Relaxed structures: Fm-3m NaCl(100) on I4/mmm Ca2ZnN2(001)

4 cells of NaCl(100) on 5 of Ca2ZnN2(001), with [01-1] along [2-10]; the film is strained by +1.5% and +1.5% in the plane and −0.4% along its normal. The learned potential PET-MAD placed the film on the substrate, for up to three pairs of terminations. DFT then relaxed up to 6 Å on each side of the interface, with the rest of the substrate held and the rest of the film rigid, and the same atoms of each slab alone.

The interface (40 Ca, 28 Cl, 40 N, 28 Na and 20 Zn atoms), relaxed in r2SCAN+rVV10:
156
Lattice="3.5633 7.1265 0 -7.1265 3.5633 0 0 0 56" pbc="T T F"
Ca 0.001 0.002 6.745
Ca -3.562 3.565 6.745
Ca 0.001 3.565 6.745
Ca -3.562 7.128 6.745
Ca 0.001 7.128 6.745
N -1.784 1.784 6.987
N -5.347 5.347 6.987
N -1.784 5.347 6.987
N 1.78 5.347 6.987
N -1.784 8.911 6.987
Zn -1.78 1.784 8.814
Zn -5.344 5.347 8.814
Zn -1.78 5.347 8.814
Zn 1.783 5.347 8.814
Zn -1.78 8.91 8.814
N -1.779 1.78 10.633
N -5.343 5.343 10.633
N -1.779 5.343 10.633
N 1.784 5.343 10.633
N -1.779 8.906 10.633
Ca 0 -0.001 10.836
Ca -3.563 3.562 10.836
Ca 0 3.562 10.836
Ca -3.563 7.126 10.836
Ca 0 7.126 10.836
Ca -1.782 1.782 13.003
Ca -5.345 5.345 13.003
Ca -1.782 5.345 13.003
Ca 1.782 5.345 13.003
Ca -1.782 8.908 13.003
N 0 0 13.215
N -3.563 3.563 13.215
N 0 3.563 13.215
N -3.563 7.127 13.215
N 0 7.127 13.215
Zn 0 0 15.042
Zn -3.563 3.563 15.042
Zn 0 3.563 15.042
Zn -3.563 7.127 15.042
Zn 0 7.127 15.042
N 0 0 16.868
N -3.563 3.563 16.868
N 0 3.563 16.868
N -3.563 7.127 16.868
N 0 7.127 16.868
Ca -1.782 1.782 17.081
Ca -5.345 5.345 17.081
Ca -1.782 5.345 17.081
Ca 1.782 5.345 17.081
Ca -1.782 8.908 17.081
Ca 0 0 19.267
Ca -3.563 3.563 19.267
Ca 0 3.563 19.267
Ca -3.563 7.127 19.267
Ca 0 7.127 19.267
N -1.782 1.782 19.48
N -5.345 5.345 19.48
N -1.782 5.345 19.48
N 1.782 5.345 19.48
N -1.782 8.908 19.48
Zn -1.782 1.782 21.306
Zn -5.345 5.345 21.306
Zn -1.782 5.345 21.306
Zn 1.782 5.345 21.306
Zn -1.782 8.908 21.306
N -1.782 1.782 23.133
N -5.345 5.345 23.133
N -1.782 5.345 23.133
N 1.782 5.345 23.133
N -1.782 8.908 23.133
Ca 0 0 23.345
Ca -3.563 3.563 23.345
Ca 0 3.563 23.345
Ca -3.563 7.127 23.345
Ca 0 7.127 23.345
Ca -1.785 1.786 25.524
Ca -5.349 5.34 25.524
Ca -1.776 5.349 25.524
Ca 1.786 5.34 25.524
Ca -1.781 8.908 25.504
N -3.562 3.568 25.709
N -3.564 7.121 25.71
N 0.006 7.125 25.708
N 3.558 7.127 25.711
N 0.001 3.563 25.852
Zn -3.557 3.611 27.526
Zn -3.567 7.076 27.527
Zn 0.051 7.122 27.525
Zn 3.516 7.132 27.528
Zn 0.004 3.562 27.684
N -3.584 3.583 29.343
N -3.536 7.103 29.345
N 3.545 7.102 29.346
N 0.025 7.15 29.342
Ca -1.78 8.905 29.41
N 0.005 3.564 29.547
Ca -1.863 1.832 29.628
Ca -5.389 5.258 29.629
Ca 1.869 5.297 29.627
Ca -1.728 5.428 29.625
Na 0.017 3.571 32.088
Cl -2.601 2.565 32.557
Cl -6.093 4.511 32.559
Cl -0.983 6.2 32.557
Cl -4.476 8.145 32.558
Na -3.543 5.37 32.674
Na 1.819 7.139 32.674
Na -1.75 8.92 32.772
Cl 0.026 3.575 35.34
Na -2.603 2.691 35.355
Na -6.214 4.511 35.357
Cl -3.538 5.358 35.388
Na -0.859 6.203 35.354
Cl 1.808 7.139 35.389
Na -4.473 8.025 35.356
Cl -1.756 8.921 35.413
Cl -2.648 2.688 38.144
Na 0.024 3.579 38.144
Cl -6.211 4.47 38.144
Na -3.539 5.361 38.144
Cl -0.866 6.252 38.144
Na 1.806 7.142 38.144
Cl -4.43 8.033 38.144
Na -1.757 8.924 38.144
Na -2.648 2.688 40.91
Cl 0.024 3.579 40.91
Na -6.211 4.47 40.91
Cl -3.539 5.361 40.91
Na -0.866 6.252 40.91
Cl 1.806 7.142 40.91
Na -4.43 8.033 40.91
Cl -1.757 8.924 40.91
Cl -2.648 2.688 43.675
Na 0.024 3.579 43.675
Cl -6.211 4.47 43.675
Na -3.539 5.361 43.675
Cl -0.866 6.252 43.675
Na 1.806 7.142 43.675
Cl -4.43 8.033 43.675
Na -1.757 8.924 43.675
Cl 0.025 3.58 46.429
Cl -3.538 5.362 46.429
Cl 1.807 7.143 46.429
Cl -1.756 8.925 46.429
Na -2.637 2.696 46.46
Na -6.2 4.478 46.46
Na -0.855 6.259 46.46
Na -4.418 8.041 46.46
Na 0.027 3.582 49.154
Na -3.537 5.363 49.154
Na 1.808 7.145 49.154
Na -1.755 8.927 49.154
Cl -2.647 2.689 49.257
Cl -6.21 4.47 49.257
Cl -0.865 6.252 49.257
Cl -4.428 8.034 49.257

The strained slab of Fm-3m NaCl(100) alone (28 Cl and 28 Na atoms), relaxed in r2SCAN+rVV10:
56
Lattice="3.5633 7.1265 0 -7.1265 3.5633 0 0 0 30.24" pbc="T T F"
Cl -2.642 2.681 6.776
Cl -6.203 4.469 6.776
Cl -0.866 6.245 6.775
Cl -4.429 8.034 6.776
Na 0.027 3.577 6.884
Na -3.535 5.361 6.88
Na 1.813 7.14 6.878
Na -1.75 8.921 6.878
Na -2.642 2.681 9.564
Cl 0.027 3.574 9.599
Na -6.206 4.467 9.563
Cl -3.536 5.355 9.6
Na -0.863 6.244 9.563
Cl 1.808 7.137 9.599
Na -4.43 8.029 9.563
Cl -1.755 8.919 9.6
Cl -2.646 2.682 12.353
Na 0.027 3.573 12.353
Cl -6.209 4.464 12.353
Na -3.537 5.355 12.353
Cl -0.864 6.246 12.353
Na 1.808 7.136 12.353
Cl -4.427 8.027 12.353
Na -1.755 8.918 12.353
Na -2.646 2.682 15.118
Cl 0.027 3.573 15.118
Na -6.209 4.464 15.118
Cl -3.537 5.355 15.118
Na -0.864 6.246 15.118
Cl 1.808 7.136 15.118
Na -4.427 8.027 15.118
Cl -1.755 8.918 15.118
Cl -2.646 2.682 17.884
Na 0.027 3.573 17.884
Cl -6.209 4.464 17.884
Na -3.537 5.355 17.884
Cl -0.864 6.246 17.884
Na 1.808 7.136 17.884
Cl -4.427 8.027 17.884
Na -1.755 8.918 17.884
Cl 0.027 3.574 20.637
Cl -3.536 5.356 20.637
Cl 1.809 7.137 20.637
Cl -1.754 8.919 20.637
Na -2.634 2.69 20.668
Na -6.197 4.472 20.668
Na -0.853 6.253 20.668
Na -4.416 8.035 20.668
Na 0.029 3.576 23.363
Na -3.534 5.357 23.363
Na 1.81 7.139 23.363
Na -1.753 8.921 23.363
Cl -2.644 2.683 23.465
Cl -6.208 4.465 23.465
Cl -0.863 6.246 23.465
Cl -4.426 8.028 23.465
